Relaxed structures: Ag(111) on LaAlO3(10−10) (rhombohedral perovskite structure)

The metal film is strained to fit the substrate, and the learned potential PET-MAD placed it. DFT then relaxed the substrate's upper half and the film's two nearest planes, with the rest of the film rigid.

The substrate's slab alone (24 Al, 24 La and 72 O atoms), relaxed in r2SCAN+rVV10:
120
Lattice="-4.056 9.9083 0 -12.1024 -4.9542 0 0 0 29.8805" pbc="T T F"
O -9.143 -3.412 5.501
O -11.171 1.542 5.501
O -4.887 3.45 5.5
O -6.915 8.405 5.5
La -1.154 -0.43 6.414
La -9.204 1.975 6.414
La -3.182 4.524 6.414
La -11.232 6.929 6.414
O -8.427 -0.256 6.62
O -2.165 1.704 6.619
O -10.455 4.698 6.62
O -4.193 6.659 6.619
Al -4.099 -1.662 6.667
Al -12.167 0.79 6.666
Al -6.127 3.293 6.667
Al -14.195 5.744 6.666
O -12.676 -0.862 6.94
O -5.618 -0.837 6.939
O -14.704 4.093 6.94
O -7.646 4.117 6.939
O -11.534 -3.302 7.31
O -13.562 1.652 7.31
O -6.52 1.701 7.312
O -8.548 6.655 7.312
Al -7.066 -0.016 7.87
Al -1.026 2.49 7.869
Al -9.094 4.938 7.87
Al -3.054 7.444 7.869
La -10.05 -1.262 8.011
La -4.028 1.285 8.011
La -12.078 3.692 8.011
La -6.056 6.24 8.011
O -3.108 -1.03 8.05
O -11.018 1.033 8.05
O -5.136 3.924 8.05
O -13.046 5.987 8.05
O -7.554 -1.738 8.636
O -9.582 3.217 8.636
O -2.582 3.373 8.636
O -4.61 8.328 8.636
O -8.498 0.82 8.993
O -1.46 0.888 8.992
O -10.526 5.774 8.993
O -3.488 5.842 8.992
O -12.173 -1.861 9.473
O -5.961 0.223 9.473
O -14.201 3.093 9.473
O -7.989 5.178 9.473
La -11.146 -4.558 9.594
Al -2.006 -0.817 9.596
La -13.174 0.396 9.594
Al -10.082 1.654 9.596
La -7.12 2.866 9.595
Al -4.034 4.137 9.596
Al -12.11 6.608 9.596
La -9.148 7.82 9.595
O -9.612 -2.408 10.194
O -4.518 2.408 10.194
O -11.64 2.546 10.194
O -6.546 7.362 10.194
O -3.478 -0.042 10.493
O -10.588 0.069 10.494
O -5.505 4.912 10.493
O -12.616 5.023 10.494
Al -11.103 -1.662 11.062
La -8.02 -0.386 11.054
Al -5.059 0.831 11.062
La -1.965 2.083 11.053
Al -13.131 3.292 11.062
La -10.048 4.568 11.054
Al -7.087 5.785 11.062
La -3.993 7.037 11.053
O -7.15 -2.687 11.174
O -9.178 2.267 11.174
O -2.959 4.333 11.174
O -4.987 9.288 11.174
O -11.653 -3.367 11.652
O -13.681 1.587 11.652
O -6.646 1.661 11.652
O -8.674 6.615 11.652
O -12.552 -0.893 12.02
O -5.552 -0.734 12.02
O -14.58 4.061 12.02
O -7.58 4.221 12.02
O -9.998 -1.465 12.611
O -4.133 1.465 12.611
O -12.027 3.489 12.611
O -6.161 6.419 12.611
La -3.062 -1.208 12.652
La -11.11 1.191 12.652
La -5.09 3.747 12.652
La -13.138 6.145 12.652
Al -6.045 -2.458 12.781
Al -14.113 -0.01 12.78
Al -8.073 2.496 12.781
Al -16.141 4.945 12.78
O -8.625 0.779 13.334
O -1.579 0.828 13.333
O -10.653 5.734 13.334
O -3.607 5.783 13.333
O -7.489 -1.632 13.72
O -9.517 3.322 13.72
O -2.461 3.343 13.719
O -4.489 8.298 13.719
O -10.955 -4.175 14.036
Al -9.012 -0.812 13.984
O -12.983 0.78 14.036
Al -2.971 1.691 13.984
O -6.715 2.725 14.036
Al -11.04 4.142 13.984
Al -4.999 6.645 13.984
O -8.743 7.68 14.036
La -11.957 -2.044 14.245
La -5.935 0.505 14.245
La -13.985 2.91 14.245
La -7.963 5.459 14.245
O -10.257 -0.946 15.145
O -3.952 0.912 15.144
O -12.285 4.008 15.145
O -5.98 5.866 15.144

The strained film alone (76 Ag atoms), relaxed in r2SCAN+rVV10:
76
Lattice="-4.056 9.9083 0 -12.1024 -4.9542 0 0 0 29.8805" pbc="T T F"
Ag -11.936 -3.173 17.515
Ag -9.174 -2.652 17.515
Ag -6.413 -2.13 17.515
Ag -13.64 -0.827 17.515
Ag -10.879 -0.305 17.515
Ag -8.117 0.216 17.515
Ag -5.356 0.738 17.515
Ag -2.595 1.259 17.515
Ag -12.583 2.042 17.515
Ag -9.822 2.563 17.515
Ag -7.06 3.085 17.515
Ag -4.299 3.606 17.515
Ag -14.287 4.388 17.515
Ag -11.526 4.91 17.515
Ag -8.765 5.431 17.515
Ag -6.003 5.953 17.515
Ag -3.242 6.474 17.515
Ag -7.708 8.3 17.515
Ag -4.946 8.821 17.515
Ag -10.34 -3.863 19.833
Ag -12.045 -1.517 19.833
Ag -9.283 -0.995 19.833
Ag -6.522 -0.474 19.833
Ag -3.76 0.048 19.833
Ag -0.999 0.569 19.833
Ag -13.749 0.83 19.833
Ag -10.988 1.351 19.833
Ag -8.226 1.873 19.833
Ag -5.465 2.394 19.833
Ag -2.703 2.916 19.833
Ag -12.692 3.698 19.833
Ag -9.93 4.22 19.833
Ag -7.169 4.741 19.833
Ag -4.408 5.263 19.833
Ag -11.635 6.566 19.833
Ag -8.873 7.088 19.833
Ag -6.112 7.609 19.833
Ag -3.351 8.131 19.833
Ag -10.464 -2.213 22.138
Ag -7.702 -1.691 22.138
Ag -4.941 -1.17 22.138
Ag -2.18 -0.648 22.138
Ag -12.168 0.134 22.138
Ag -9.407 0.655 22.138
Ag -6.645 1.177 22.138
Ag -3.884 1.698 22.138
Ag -1.123 2.22 22.138
Ag -13.872 2.48 22.138
Ag -11.111 3.002 22.138
Ag -8.35 3.523 22.138
Ag -5.588 4.045 22.138
Ag -2.827 4.566 22.138
Ag -15.577 4.827 22.138
Ag -12.815 5.349 22.138
Ag -10.054 5.87 22.138
Ag -7.293 6.392 22.138
Ag -4.531 6.913 22.138
Ag -11.737 -3.343 24.491
Ag -8.975 -2.821 24.491
Ag -6.214 -2.3 24.491
Ag -13.441 -0.996 24.491
Ag -10.679 -0.475 24.491
Ag -7.918 0.047 24.491
Ag -5.157 0.568 24.491
Ag -2.395 1.09 24.491
Ag -12.384 1.872 24.491
Ag -9.623 2.394 24.491
Ag -6.861 2.915 24.491
Ag -4.1 3.437 24.491
Ag -14.088 4.219 24.491
Ag -11.327 4.74 24.491
Ag -8.565 5.262 24.491
Ag -5.804 5.783 24.491
Ag -3.043 6.305 24.491
Ag -7.508 8.13 24.491
Ag -4.747 8.651 24.491
